Relaxed surfaces of MgTiPt2 (Fm-3m)

Miller indices refer to the conventional cell with roughly a = 6.2 Å. A slab's termination, or an adsorbate's site, needn't be the most stable one. Unless it was free, the lattice is the bulk crystal's, which may come from another functional.

A (110) slab (7 Mg, 14 Pt and 7 Ti atoms), relaxed in r2SCAN:
28
Lattice="4.4548 0 0 0 6.3 0 0 0 28.0643" pbc="T T F"
Mg 0 0 7.097
Pt 2.227 1.653 7.536
Ti 0 3.15 7.504
Pt 2.227 4.647 7.536
Ti 2.227 0 9.509
Pt 0 1.515 9.585
Pt 0 4.785 9.585
Mg 2.227 3.15 9.668
Mg 0 0 11.836
Pt 2.227 1.561 11.817
Ti 0 3.15 11.785
Pt 2.227 4.738 11.817
Ti 2.227 0 14.032
Pt 0 1.586 14.032
Mg 2.227 3.15 14.032
Pt 0 4.714 14.032
Mg 0 0 16.229
Pt 2.227 1.561 16.248
Pt 2.227 4.738 16.248
Ti 0 3.15 16.279
Mg 2.227 3.15 18.396
Pt 0 1.515 18.479
Pt 0 4.785 18.479
Ti 2.227 0 18.555
Pt 2.227 1.653 20.529
Pt 2.227 4.647 20.529
Ti 0 3.15 20.56
Mg 0 0 20.968

A (331) slab (16 Mg, 32 Pt and 16 Ti atoms), relaxed in r2SCAN:
64
Lattice="4.4548 0 0 0 19.4178 0 0 0 26.2625" pbc="T T F"
Mg 0 19.347 7.539
Pt 0 8.123 7.884
Ti 2.227 6.775 8.123
Pt 2.227 17.854 8.233
Mg 2.227 3.576 8.454
Pt 0 5.278 8.468
Ti 0 16.409 8.457
Mg 0 13.262 8.568
Pt 2.227 14.92 8.722
Pt 0 2.041 9.295
Pt 2.227 11.784 9.298
Ti 0 10.293 9.458
Ti 2.227 0.596 9.589
Pt 2.227 8.913 9.587
Mg 0 7.282 10.243
Pt 0 18.418 10.162
Pt 2.227 5.708 10.487
Mg 2.227 16.801 10.571
Ti 0 4.221 10.769
Pt 0 15.115 10.766
Ti 2.227 13.671 10.974
Pt 2.227 2.778 11.224
Pt 0 12.185 11.421
Mg 0 1.153 11.748
Mg 2.227 10.692 11.685
Pt 0 9.24 12.063
Pt 2.227 19.015 12.116
Ti 2.227 7.737 12.283
Ti 0 17.227 12.531
Pt 0 6.263 12.704
Pt 2.227 15.616 12.939
Mg 2.227 4.761 13.01
Pt 0 3.291 13.324
Mg 0 14.145 13.252
Pt 2.227 12.643 13.559
Ti 2.227 1.679 13.732
Ti 0 11.17 13.979
Pt 0 19.31 14.147
Pt 2.227 9.667 14.199
Mg 2.227 17.754 14.514
Mg 0 8.214 14.578
Pt 2.227 6.722 14.842
Pt 0 16.128 15.038
Ti 0 5.236 15.289
Pt 2.227 3.791 15.496
Ti 2.227 14.686 15.493
Mg 0 2.106 15.692
Pt 0 13.199 15.776
Mg 2.227 11.625 16.019
Pt 2.227 0.489 16.1
Pt 0 9.994 16.676
Ti 0 18.311 16.673
Ti 2.227 8.614 16.805
Pt 0 7.123 16.964
Pt 2.227 16.866 16.967
Pt 0 3.986 17.54
Mg 2.227 5.645 17.695
Ti 2.227 2.498 17.806
Pt 2.227 13.628 17.794
Mg 0 15.331 17.808
Pt 0 1.053 18.03
Ti 0 12.132 18.14
Pt 2.227 10.784 18.379
Mg 2.227 18.977 18.724

A (111) slab (8 Mg, 16 Pt and 8 Ti atoms), relaxed in r2SCAN:
32
Lattice="4.4548 0 0 0 7.7159 0 0 0 29.2492" pbc="T T F"
Mg 0 0.05 7.404
Pt 0 2.546 8.535
Pt 2.227 6.577 8.496
Ti 0 5.173 9.093
Ti 2.227 1.351 9.162
Pt 2.227 3.949 9.942
Pt 0 7.684 10.184
Mg 2.227 6.424 11.049
Mg 0 2.572 11.053
Pt 2.227 1.292 11.91
Pt 0 5.095 11.882
Ti 2.227 3.846 12.75
Ti 0 7.698 12.825
Pt 2.227 6.429 13.717
Pt 0 2.53 13.764
Mg 2.227 1.297 14.646
Mg 0 5.133 14.603
Pt 0 0.001 15.532
Pt 2.227 3.9 15.486
Ti 2.227 6.447 16.425
Ti 0 2.584 16.5
Pt 0 5.138 17.339
Pt 2.227 1.335 17.367
Mg 0 0.005 18.2
Mg 2.227 3.858 18.196
Pt 2.227 6.462 19.065
Pt 0 2.481 19.307
Ti 0 5.078 20.087
Ti 2.227 1.257 20.156
Pt 2.227 3.884 20.714
Pt 0 7.569 20.754
Mg 2.227 6.38 21.845

A (221) slab (10 Mg, 20 Pt and 10 Ti atoms), relaxed in r2SCAN:
40
Lattice="4.4548 0 0 0 13.3643 0 0 0 25.2" pbc="T T F"
Pt 2.227 4.379 7.73
Mg 2.227 9.692 7.885
Ti 0 3.107 8.144
Pt 2.227 1.597 8.6
Pt 0 8.253 8.645
Mg 0 13.319 8.667
Ti 2.227 6.781 8.888
Pt 0 5.406 9.347
Pt 2.227 11.865 9.557
Ti 0 10.44 9.916
Mg 2.227 3.764 10.148
Pt 0 2.194 10.576
Pt 2.227 8.954 10.591
Ti 2.227 0.725 10.988
Mg 0 7.481 11.118
Pt 2.227 6.026 11.528
Pt 0 12.691 11.511
Ti 0 4.463 12.026
Mg 2.227 11.186 12.06
Pt 0 9.758 12.541
Pt 2.227 2.863 12.659
Mg 0 1.436 13.14
Ti 2.227 8.159 13.174
Pt 0 6.596 13.672
Pt 2.227 13.295 13.689
Mg 2.227 5.141 14.082
Ti 0 11.896 14.212
Pt 0 3.668 14.609
Pt 2.227 10.427 14.624
Mg 0 8.858 15.052
Ti 2.227 2.182 15.284
Pt 0 0.757 15.643
Pt 2.227 7.216 15.853
Ti 0 5.841 16.312
Mg 2.227 12.667 16.533
Pt 2.227 4.369 16.555
Pt 0 11.025 16.6
Ti 2.227 9.514 17.056
Mg 0 2.929 17.315
Pt 0 8.243 17.47
